Relaxed structures from a DFT study of the gas-phase oxidative addition IrH(CO)3 + NH3 → IrH2(NH2)(CO)3

They can include metastable forms and fragments. Learned potentials proposed many of the starting structures.

A free molecule (3 C, 4 H, 1 Ir, 1 N and 3 O atoms, singlet), relaxed in ωB97X-D3(BJ):
12
pbc="F F F"
Ir 0.131 -0.173 -0.243
C -0.03 -1.323 -1.771
O -0.039 -2.012 -2.676
C -1.117 -1.117 0.99
O -1.76 -1.664 1.745
C -1.046 1.351 -0.827
O -1.628 2.276 -1.117
H 1.357 0.531 -1.017
H 1.31 -1.134 0.274
N 0.57 1.102 1.354
H 1.415 1.614 1.124
H 0.837 0.549 2.163

The reactants' complex (3 C, 4 H, 1 Ir, 1 N and 3 O atoms, singlet), relaxed in ωB97X-D3(BJ):
12
pbc="F F F"
Ir 0.031 0.463 -0.189
C 0.112 0.555 -2.087
O 0.184 0.74 -3.218
C -1.905 0.308 -0.075
O -3.042 0.226 -0.012
C 0.197 1.848 1.105
O 0.317 2.764 1.786
H 1.655 0.622 -0.297
N 0.535 -1.641 0.651
H 1.057 -2.157 -0.047
H 1.127 -1.534 1.466
H -0.269 -2.196 0.917
